Relaxed structures: F-43m SiC(100) on Fm-3m LaN(100)

8 cells of SiC(100) on 5 of LaN(100), with [001] along [01-3]; the film is strained by −3.9% and −3.9% in the plane and +2.8% along its normal. The learned potential PET-MAD placed the film on the substrate, for up to three pairs of terminations. DFT then relaxed up to 6 Å on each side of the interface, with the rest of the substrate held and the rest of the film rigid, and the same atoms of each slab alone.

The interface (72 C, 45 La, 45 N and 72 Si atoms), relaxed in r2SCAN+rVV10:
234
Lattice="3.7406 7.4812 0 -7.4812 3.7406 0 0 0 56" pbc="T T F"
La -7.479 3.743 6.53
La -3.738 3.743 6.53
La 0.002 3.743 6.53
La -3.738 7.483 6.53
La 0.002 7.484 6.53
N -1.877 1.858 6.623
N -5.617 5.598 6.623
N -1.877 5.598 6.623
N 1.864 5.598 6.623
N -1.877 9.339 6.623
N -0.004 0.003 8.975
N -3.744 3.743 8.975
N -0.004 3.743 8.975
N -3.744 7.484 8.975
N -0.004 7.484 8.975
La -1.868 1.871 9.056
La -5.608 5.611 9.056
La -1.868 5.611 9.056
La 1.873 5.611 9.056
La -1.868 9.352 9.056
La 0 0 11.651
N -1.87 1.87 11.651
La -3.741 3.741 11.651
La 0 3.741 11.651
N -5.611 5.611 11.651
N -1.87 5.611 11.651
N 1.87 5.611 11.651
La -3.741 7.481 11.651
La 0 7.481 11.651
N -1.87 9.351 11.651
N 0 0 14.296
La -1.87 1.87 14.296
N -3.741 3.741 14.296
N 0 3.741 14.296
La -5.611 5.611 14.296
La -1.87 5.611 14.296
La 1.87 5.611 14.296
N -3.741 7.481 14.296
N 0 7.481 14.296
La -1.87 9.351 14.296
La 0 0 16.941
N -1.87 1.87 16.941
La -3.741 3.741 16.941
La 0 3.741 16.941
N -5.611 5.611 16.941
N -1.87 5.611 16.941
N 1.87 5.611 16.941
La -3.741 7.481 16.941
La 0 7.481 16.941
N -1.87 9.351 16.941
N 0 0 19.586
La -1.87 1.87 19.586
N -3.741 3.741 19.586
N 0 3.741 19.586
La -5.611 5.611 19.586
La -1.87 5.611 19.586
La 1.87 5.611 19.586
N -3.741 7.481 19.586
N 0 7.481 19.586
La -1.87 9.351 19.586
La 0 0 22.231
N -1.87 1.87 22.231
La -3.741 3.741 22.231
La 0 3.741 22.231
N -5.611 5.611 22.231
N -1.87 5.611 22.231
N 1.87 5.611 22.231
La -3.741 7.481 22.231
La 0 7.481 22.231
N -1.87 9.351 22.231
N -0.042 3.82 24.711
N 0.007 7.392 24.72
N -3.777 3.86 24.753
La -1.803 5.576 24.809
La 1.807 5.654 24.831
La -1.829 1.881 24.884
La -5.596 5.616 24.855
N 3.625 7.345 24.899
La -1.771 9.366 24.876
N -3.763 7.419 25.108
N -2.144 2.272 27.203
N -5.788 5.378 27.257
N -1.978 9.113 27.259
La -3.721 7.547 27.462
La -3.433 11.03 27.626
La -3.653 4.085 27.675
La -0.102 3.142 28.028
La 0.041 8.136 28.059
N 1.73 5.165 28.28
N -1.859 6.073 28.394
C 1.74 4.956 29.525
C -2.006 6.428 29.61
C -0.305 1.089 29.715
C -4.026 2.749 29.697
Si -2.632 3.298 30.835
Si -6.393 5.19 30.845
Si -3.724 6.082 30.8
Si -4.237 9.051 30.841
Si -1.672 9.874 30.843
Si 0.018 4.197 30.853
Si -0.524 7.15 30.881
Si 2.1 8.053 30.864
C -3.085 4.744 31.94
C -3.999 7.55 31.926
C -2.147 1.942 32.005
C 0.675 2.877 31.975
C -5.88 3.804 31.973
C -0.254 5.666 31.95
C 2.558 6.618 31.965
C -1.21 8.466 31.982
Si -0.735 2.401 33.096
Si -4.478 4.271 33.078
Si -1.686 5.222 33.063
Si 1.161 6.123 33.074
Si -5.407 7.101 33.068
Si -2.602 7.991 33.081
Si 0.194 8.955 33.1
Si -3.532 10.828 33.097
C -0.262 1.002 34.205
C -4.008 2.878 34.202
C -1.205 3.821 34.187
C 1.612 4.739 34.2
C -4.942 5.687 34.185
C -2.138 6.605 34.199
C 0.674 7.534 34.188
C -3.067 9.407 34.194
Si -2.601 3.339 35.309
Si 0.201 4.273 35.306
Si -6.34 5.209 35.309
Si -3.541 6.139 35.308
Si -0.729 7.075 35.306
Si 2.073 8.01 35.309
Si -4.468 8.948 35.311
Si -1.667 9.883 35.31
C -2.131 1.934 36.419
C 0.674 2.869 36.419
C -5.872 3.805 36.419
C -3.067 4.74 36.419
C -0.261 5.675 36.419
C 2.544 6.61 36.419
C -4.002 7.545 36.419
C -1.196 8.48 36.419
Si -0.729 2.402 37.537
Si -4.469 4.272 37.537
Si -1.664 5.207 37.537
Si 1.142 6.143 37.537
Si -5.404 7.078 37.537
Si -2.599 8.013 37.537
Si 0.206 8.948 37.537
Si -3.534 10.818 37.537
C -0.261 0.999 38.654
C -4.002 2.869 38.654
C -1.196 3.805 38.654
C 1.609 4.74 38.654
C -4.937 5.675 38.654
C -2.131 6.61 38.654
C 0.674 7.545 38.654
C -3.067 9.415 38.654
Si -2.599 3.337 39.772
Si 0.206 4.272 39.772
Si -6.34 5.207 39.772
Si -3.534 6.143 39.772
Si -0.729 7.078 39.772
Si 2.077 8.013 39.772
Si -4.469 8.948 39.772
Si -1.664 9.883 39.772
C -2.131 1.934 40.889
C 0.674 2.869 40.889
C -5.872 3.805 40.889
C -3.067 4.74 40.889
C -0.261 5.675 40.889
C 2.544 6.61 40.889
C -4.002 7.545 40.889
C -1.196 8.48 40.889
Si -0.729 2.402 42.007
Si -4.469 4.272 42.007
Si -1.664 5.207 42.007
Si 1.142 6.143 42.007
Si -5.404 7.078 42.007
Si -2.599 8.013 42.007
Si 0.206 8.948 42.007
Si -3.534 10.818 42.007
C -0.261 0.999 43.124
C -4.002 2.869 43.124
C -1.196 3.805 43.124
C 1.609 4.74 43.124
C -4.937 5.675 43.124
C -2.131 6.61 43.124
C 0.674 7.545 43.124
C -3.067 9.415 43.124
Si -2.597 3.332 44.243
Si 0.205 4.277 44.243
Si -6.338 5.202 44.243
Si -3.536 6.147 44.243
Si -0.727 7.073 44.243
Si 2.075 8.018 44.243
Si -4.468 8.943 44.243
Si -1.665 9.888 44.243
C 0.674 2.869 45.341
C -3.067 4.74 45.341
C 2.544 6.61 45.341
C -1.197 8.48 45.341
C -2.132 1.934 45.364
C -5.873 3.804 45.364
C -0.262 5.675 45.364
C -4.002 7.545 45.364
Si -0.716 2.406 46.479
Si -4.456 4.276 46.479
Si -1.678 5.202 46.478
Si 1.155 6.146 46.479
Si -5.418 7.072 46.478
Si -2.586 8.017 46.479
Si 0.193 8.943 46.478
Si -3.548 10.813 46.478
C -0.262 0.998 47.586
C -4.003 2.868 47.586
C -1.199 3.804 47.586
C 1.608 4.738 47.586
C -4.94 5.674 47.586
C -2.133 6.609 47.586
C 0.671 7.544 47.586
C -3.069 9.415 47.586
Si -2.589 3.299 48.735
Si 0.192 4.307 48.732
Si -6.329 5.169 48.735
Si -3.549 6.177 48.732
Si -0.718 7.039 48.735
Si 2.062 8.048 48.732
Si -4.459 8.909 48.735
Si -1.678 9.918 48.732
C 0.665 2.866 49.683
C -3.075 4.736 49.683
C 2.535 6.606 49.683
C -1.205 8.477 49.683

The strained slab of F-43m SiC(100) alone (72 C and 72 Si atoms), relaxed in r2SCAN+rVV10:
144
Lattice="3.7406 7.4812 0 -7.4812 3.7406 0 0 0 33.6" pbc="T T F"
C 0.099 0.511 6.972
C -3.643 2.383 6.972
C 1.388 5.142 6.969
C -2.352 7.009 6.968
Si -2.383 3.325 7.898
Si 0.129 4.201 7.898
Si -6.123 5.195 7.898
Si -3.611 6.072 7.898
Si -0.815 7.015 7.902
Si 2.299 7.99 7.902
Si -4.555 8.886 7.903
Si -1.442 9.861 7.902
C -2.013 1.869 9.032
C 0.742 2.827 9.022
C -5.754 3.74 9.032
C -2.998 4.698 9.022
C -0.243 5.656 9.032
C 2.612 6.568 9.046
C -3.984 7.526 9.032
C -1.128 8.438 9.046
Si 1.184 6.098 10.138
Si -2.556 7.968 10.138
Si 0.3 8.909 10.138
Si -3.441 10.779 10.138
Si -0.626 2.348 10.158
Si -4.367 4.218 10.158
Si -1.63 5.177 10.158
Si -5.37 7.048 10.158
C -0.178 0.948 11.269
C -3.919 2.818 11.269
C -1.128 3.762 11.255
C 1.662 4.707 11.269
C -4.869 5.633 11.256
C -2.078 6.577 11.269
C 0.742 7.503 11.258
C -2.998 9.373 11.259
Si -2.524 3.294 12.383
Si 0.267 4.231 12.383
Si -6.265 5.164 12.383
Si -3.473 6.102 12.383
Si -0.665 7.038 12.377
Si 2.149 7.968 12.377
Si -4.405 8.908 12.377
Si -1.592 9.839 12.377
C -2.063 1.892 13.493
C 0.742 2.827 13.493
C -5.804 3.762 13.493
C -2.999 4.698 13.493
C -0.193 5.633 13.493
C 2.612 6.568 13.493
C -3.934 7.503 13.493
C -1.128 8.438 13.493
Si -0.661 2.36 14.611
Si -4.401 4.23 14.611
Si -1.596 5.165 14.611
Si 1.21 6.1 14.611
Si -5.336 7.036 14.611
Si -2.531 7.971 14.611
Si 0.274 8.906 14.611
Si -3.466 10.776 14.611
C -0.193 0.957 15.728
C -3.934 2.827 15.728
C -1.128 3.762 15.728
C 1.677 4.698 15.728
C -4.869 5.633 15.728
C -2.063 6.568 15.728
C 0.742 7.503 15.728
C -2.999 9.373 15.728
Si -2.531 3.295 16.846
Si 0.274 4.23 16.846
Si -6.272 5.165 16.846
Si -3.466 6.1 16.846
Si -0.661 7.036 16.846
Si 2.145 7.971 16.846
Si -4.401 8.906 16.846
Si -1.596 9.841 16.846
C -2.063 1.892 17.963
C 0.742 2.827 17.963
C -5.804 3.762 17.963
C -2.999 4.698 17.963
C -0.193 5.633 17.963
C 2.612 6.568 17.963
C -3.934 7.503 17.963
C -1.128 8.438 17.963
Si -0.661 2.36 19.081
Si -4.401 4.23 19.081
Si -1.596 5.165 19.081
Si 1.21 6.1 19.081
Si -5.336 7.036 19.081
Si -2.531 7.971 19.081
Si 0.274 8.906 19.081
Si -3.466 10.776 19.081
C -0.193 0.957 20.198
C -3.934 2.827 20.198
C -1.128 3.762 20.198
C 1.677 4.698 20.198
C -4.869 5.633 20.198
C -2.063 6.568 20.198
C 0.742 7.503 20.198
C -2.999 9.373 20.198
Si -2.529 3.29 21.316
Si 0.273 4.235 21.316
Si -6.27 5.16 21.316
Si -3.468 6.105 21.316
Si -0.659 7.031 21.316
Si 2.143 7.975 21.316
Si -4.4 8.901 21.316
Si -1.597 9.846 21.316
C -2.064 1.892 22.438
C 0.742 2.827 22.415
C -5.804 3.762 22.438
C -2.999 4.698 22.415
C -0.194 5.633 22.438
C 2.612 6.568 22.415
C -3.934 7.503 22.438
C -1.129 8.438 22.415
Si -0.648 2.364 23.553
Si -4.388 4.234 23.553
Si -1.61 5.16 23.552
Si 1.223 6.104 23.553
Si -5.35 7.03 23.552
Si -2.518 7.975 23.553
Si 0.261 8.9 23.552
Si -3.48 10.771 23.552
C -0.194 0.956 24.66
C -3.935 2.826 24.66
C -1.131 3.762 24.66
C 1.676 4.696 24.66
C -4.872 5.632 24.66
C -2.065 6.567 24.66
C 0.739 7.502 24.66
C -3.001 9.373 24.66
Si -2.521 3.256 25.809
Si 0.26 4.265 25.805
Si -6.261 5.127 25.809
Si -3.481 6.135 25.805
Si -0.65 6.997 25.809
Si 2.13 8.006 25.805
Si -4.391 8.867 25.809
Si -1.61 9.876 25.805
C 0.733 2.824 26.757
C -3.007 4.694 26.757
C 2.603 6.564 26.757
C -1.137 8.435 26.757

The interface (72 C, 45 La, 45 N and 72 Si atoms), relaxed in r2SCAN+rVV10:
234
Lattice="3.7406 7.4812 0 -7.4812 3.7406 0 0 0 57.6" pbc="T T F"
La -7.479 3.743 6.923
La -3.738 3.743 6.923
La 0.002 3.743 6.923
La -3.738 7.483 6.923
La 0.002 7.484 6.923
N -1.877 1.858 7.016
N -5.617 5.598 7.016
N -1.877 5.598 7.016
N 1.864 5.598 7.016
N -1.877 9.339 7.016
N -0.004 0.003 9.368
La -1.868 1.871 9.449
N -3.744 3.743 9.368
N -0.004 3.743 9.368
La -5.608 5.611 9.449
La -1.868 5.611 9.449
La 1.873 5.611 9.449
N -3.744 7.484 9.368
N -0.004 7.484 9.368
La -1.868 9.352 9.449
La 0 0 12.044
N -1.87 1.87 12.044
La -3.741 3.741 12.044
La 0 3.741 12.044
N -5.611 5.611 12.044
N -1.87 5.611 12.044
N 1.87 5.611 12.044
La -3.741 7.481 12.044
La 0 7.481 12.044
N -1.87 9.351 12.044
N 0 0 14.689
La -1.87 1.87 14.689
N -3.741 3.741 14.689
N 0 3.741 14.689
La -5.611 5.611 14.689
La -1.87 5.611 14.689
La 1.87 5.611 14.689
N -3.741 7.481 14.689
N 0 7.481 14.689
La -1.87 9.351 14.689
La 0 0 17.334
N -1.87 1.87 17.334
La -3.741 3.741 17.334
La 0 3.741 17.334
N -5.611 5.611 17.334
N -1.87 5.611 17.334
N 1.87 5.611 17.334
La -3.741 7.481 17.334
La 0 7.481 17.334
N -1.87 9.351 17.334
N 0 0 19.979
La -1.87 1.87 19.979
N -3.741 3.741 19.979
N 0 3.741 19.979
La -5.611 5.611 19.979
La -1.87 5.611 19.979
La 1.87 5.611 19.979
N -3.741 7.481 19.979
N 0 7.481 19.979
La -1.87 9.351 19.979
La 0 0 22.624
N -1.87 1.87 22.624
La -3.741 3.741 22.624
La 0 3.741 22.624
N -5.611 5.611 22.624
N -1.87 5.611 22.624
N 1.87 5.611 22.624
La -3.741 7.481 22.624
La 0 7.481 22.624
N -1.87 9.351 22.624
N -3.887 3.784 25.045
N -0.005 3.714 25.234
La -5.582 5.566 25.23
La -1.941 1.901 25.288
La -1.972 5.578 25.26
La 1.927 5.61 25.268
N 0.018 7.468 25.295
N 0.002 0.027 25.439
N -3.829 7.398 25.391
La -1.825 9.432 25.356
N -1.757 5.713 27.63
N -1.795 2.045 27.654
La 0.048 3.809 27.666
N 2.113 5.596 27.717
La -0.119 7.395 27.805
N -1.67 9.367 27.806
La -3.617 7.451 28.016
La 3.574 7.534 27.958
N -5.57 5.686 28.571
La -3.655 3.353 28.698
Si -5.742 5.656 30.24
Si -0.892 3.823 30.328
Si 1.243 7.553 30.37
Si -3.845 9.402 30.387
C -5.281 4.192 31.213
C -3.434 7.906 31.246
C 1.064 3.297 31.264
C 2.937 7.096 31.315
C -2.193 4.456 31.518
C 0.153 6.62 31.547
C -0.247 8.196 31.464
C -1.756 2.867 31.612
Si -1.964 8.301 32.327
Si -6.68 3.771 32.363
Si -3.867 4.565 32.368
Si -4.868 7.474 32.354
Si -1.054 5.578 32.519
Si -2.935 1.836 32.564
Si -0.149 2.818 32.59
Si 1.691 6.559 32.631
C -4.339 6.043 33.472
C -2.459 9.783 33.452
C 0.321 1.359 33.586
C -3.483 3.24 33.628
C 2.192 5.093 33.578
C -1.585 6.983 33.597
C -0.542 4.226 33.687
C 1.321 7.968 33.716
Si -3.847 9.319 34.65
Si -4.862 2.777 34.7
Si -2.023 3.728 34.709
Si -5.722 5.582 34.662
Si -2.982 6.521 34.679
Si -0.158 7.467 34.72
Si -1.03 0.919 34.771
Si 0.831 4.658 34.765
C -1.533 2.333 35.837
C 1.29 3.229 35.823
C -5.29 4.193 35.814
C -2.487 5.131 35.816
C 0.335 6.072 35.838
C 3.162 6.965 35.821
C -3.412 7.93 35.804
C -0.622 8.866 35.825
Si -2.939 1.849 36.937
Si -0.134 2.784 36.937
Si -6.68 3.719 36.937
Si -3.874 4.654 36.937
Si -1.069 5.589 36.937
Si 1.737 6.524 36.937
Si -4.809 7.46 36.937
Si -2.004 8.395 36.937
C 0.334 1.381 38.055
C -3.407 3.251 38.055
C -0.601 4.186 38.055
C 2.204 5.122 38.055
C -4.342 6.057 38.055
C -1.536 6.992 38.055
C 1.269 7.927 38.055
C -2.472 9.797 38.055
Si -1.069 0.913 39.172
Si -4.809 2.784 39.172
Si -2.004 3.719 39.172
Si 0.801 4.654 39.172
Si -5.745 5.589 39.172
Si -2.939 6.524 39.172
Si -0.134 7.459 39.172
Si -3.874 9.33 39.172
C -1.536 2.316 40.29
C 1.269 3.251 40.29
C -5.277 4.186 40.29
C -2.472 5.122 40.29
C 0.334 6.057 40.29
C 3.139 6.992 40.29
C -3.407 7.927 40.29
C -0.601 8.862 40.29
Si -2.939 1.849 41.407
Si -0.134 2.784 41.407
Si -6.68 3.719 41.407
Si -3.874 4.654 41.407
Si -1.069 5.589 41.407
Si 1.737 6.524 41.407
Si -4.809 7.46 41.407
Si -2.004 8.395 41.407
C 0.334 1.381 42.525
C -3.407 3.251 42.525
C -0.601 4.186 42.525
C 2.204 5.122 42.525
C -4.342 6.057 42.525
C -1.536 6.992 42.525
C 1.269 7.927 42.525
C -2.472 9.797 42.525
Si -1.069 0.913 43.642
Si -4.809 2.784 43.642
Si -2.004 3.719 43.642
Si 0.801 4.654 43.642
Si -5.745 5.589 43.642
Si -2.939 6.524 43.642
Si -0.134 7.459 43.642
Si -3.874 9.33 43.642
C -1.551 2.311 44.755
C 1.284 3.256 44.756
C -5.292 4.181 44.755
C -2.457 5.127 44.756
C 0.319 6.052 44.755
C 3.154 6.997 44.756
C -3.422 7.922 44.755
C -0.587 8.867 44.756
Si -0.134 2.783 45.835
Si -3.875 4.653 45.835
Si 1.736 6.524 45.835
Si -2.005 8.394 45.835
Si -2.94 1.848 45.908
Si -6.68 3.718 45.908
Si -1.069 5.588 45.908
Si -4.81 7.459 45.908
C 0.312 1.447 46.992
C -3.429 3.317 46.992
C -0.579 4.119 46.992
C 2.182 5.188 46.992
C -4.32 5.989 46.992
C -1.559 7.058 46.992
C 1.291 7.86 46.992
C -2.449 9.73 46.992
Si -1.068 0.913 48.127
Si -4.809 2.783 48.127
Si -2.004 3.719 48.127
Si 0.802 4.654 48.127
Si -5.744 5.589 48.127
Si -2.938 6.524 48.127
Si -0.133 7.459 48.127
Si -3.874 9.329 48.127
C -2.143 2.114 49.106
C -5.883 3.984 49.106
C -1.862 5.324 49.106
C -0.273 5.854 49.106
C -5.603 7.194 49.106
C -4.013 7.725 49.106
C 0.008 9.065 49.106
C -3.733 10.935 49.106
Si -2.946 1.862 50.768
Si -6.687 3.732 50.768
Si -1.076 5.602 50.768
Si -4.817 7.473 50.768

The strained slab of F-43m SiC(100) alone (72 C and 72 Si atoms), relaxed in r2SCAN+rVV10:
144
Lattice="3.7406 7.4812 0 -7.4812 3.7406 0 0 0 34.56" pbc="T T F"
Si -1.948 3.76 6.799
Si -5.689 5.63 6.799
Si -0.078 7.501 6.799
Si -3.818 9.371 6.799
C -1.695 2.98 8.468
C -2.213 4.533 8.469
C -5.437 4.85 8.468
C -5.954 6.403 8.469
C 0.175 6.721 8.469
C -0.342 8.274 8.469
C -3.565 8.591 8.467
C -4.083 10.143 8.468
Si -2.889 1.887 9.444
Si -0.084 2.821 9.444
Si -6.63 3.757 9.444
Si -3.825 4.691 9.443
Si -1.019 5.627 9.444
Si 1.787 6.562 9.444
Si -4.76 7.498 9.444
Si -1.954 8.432 9.444
C 0.312 1.395 10.578
C -3.428 3.266 10.578
C -0.481 4.248 10.577
C 2.183 5.136 10.578
C -4.221 6.118 10.577
C -1.558 7.006 10.578
C 1.39 7.989 10.577
C -2.351 9.858 10.577
Si -1.019 0.951 11.738
Si -4.76 2.821 11.738
Si -1.954 3.757 11.657
Si 0.851 4.692 11.738
Si -5.695 5.627 11.657
Si -2.89 6.562 11.738
Si -0.084 7.497 11.656
Si -3.825 9.367 11.657
C -1.492 2.37 12.811
C 1.324 3.273 12.812
C -5.232 4.24 12.811
C -2.417 5.143 12.812
C 0.378 6.11 12.811
C 3.194 7.014 12.812
C -3.362 7.98 12.811
C -0.546 8.884 12.812
Si -2.889 1.886 13.926
Si -0.084 2.821 13.926
Si -6.63 3.756 13.926
Si -3.824 4.691 13.926
Si -1.019 5.626 13.926
Si 1.786 6.561 13.926
Si -4.76 7.497 13.926
Si -1.954 8.432 13.926
C 0.384 1.418 15.044
C -3.357 3.288 15.044
C -0.551 4.224 15.044
C 2.254 5.159 15.044
C -4.292 6.094 15.044
C -1.486 7.029 15.044
C 1.319 7.964 15.044
C -2.422 9.835 15.044
Si -1.019 0.951 16.161
Si -4.76 2.821 16.161
Si -1.954 3.756 16.161
Si 0.851 4.691 16.161
Si -5.695 5.626 16.161
Si -2.889 6.561 16.161
Si -0.084 7.497 16.161
Si -3.824 9.367 16.161
C -1.486 2.353 17.279
C 1.319 3.288 17.279
C -5.227 4.224 17.279
C -2.422 5.159 17.279
C 0.384 6.094 17.279
C 3.189 7.029 17.279
C -3.357 7.964 17.279
C -0.551 8.899 17.279
Si -2.889 1.886 18.396
Si -0.084 2.821 18.396
Si -6.63 3.756 18.396
Si -3.824 4.691 18.396
Si -1.019 5.626 18.396
Si 1.786 6.561 18.396
Si -4.76 7.497 18.396
Si -1.954 8.432 18.396
C 0.384 1.418 19.514
C -3.357 3.288 19.514
C -0.551 4.224 19.514
C 2.254 5.159 19.514
C -4.292 6.094 19.514
C -1.486 7.029 19.514
C 1.319 7.964 19.514
C -2.422 9.835 19.514
Si -1.019 0.951 20.631
Si -4.76 2.821 20.631
Si -1.954 3.756 20.631
Si 0.851 4.691 20.631
Si -5.695 5.626 20.631
Si -2.889 6.561 20.631
Si -0.084 7.497 20.631
Si -3.824 9.367 20.631
C -1.502 2.348 21.745
C 1.333 3.293 21.745
C -5.242 4.219 21.745
C -2.407 5.164 21.745
C 0.369 6.089 21.745
C 3.204 7.034 21.745
C -3.372 7.959 21.745
C -0.537 8.904 21.745
Si -0.084 2.82 22.824
Si -3.825 4.691 22.824
Si 1.786 6.561 22.824
Si -1.955 8.431 22.824
Si -2.89 1.885 22.898
Si -6.63 3.755 22.898
Si -1.02 5.626 22.898
Si -4.76 7.496 22.898
C 0.361 1.484 23.982
C -3.379 3.355 23.982
C -0.529 4.156 23.981
C 2.232 5.225 23.982
C -4.27 6.027 23.981
C -1.509 7.095 23.982
C 1.341 7.897 23.981
C -2.4 9.767 23.981
Si -1.018 0.95 25.116
Si -4.759 2.821 25.116
Si -1.954 3.756 25.116
Si 0.852 4.691 25.116
Si -5.694 5.626 25.116
Si -2.889 6.561 25.116
Si -0.084 7.496 25.116
Si -3.824 9.367 25.116
C -2.093 2.151 26.095
C -5.834 4.021 26.095
C -1.813 5.361 26.095
C -0.223 5.891 26.095
C -5.553 7.232 26.095
C -3.963 7.762 26.095
C 0.058 9.102 26.095
C -3.683 10.972 26.095
Si -2.897 1.899 27.757
Si -6.637 3.769 27.757
Si -1.026 5.639 27.757
Si -4.767 7.51 27.757
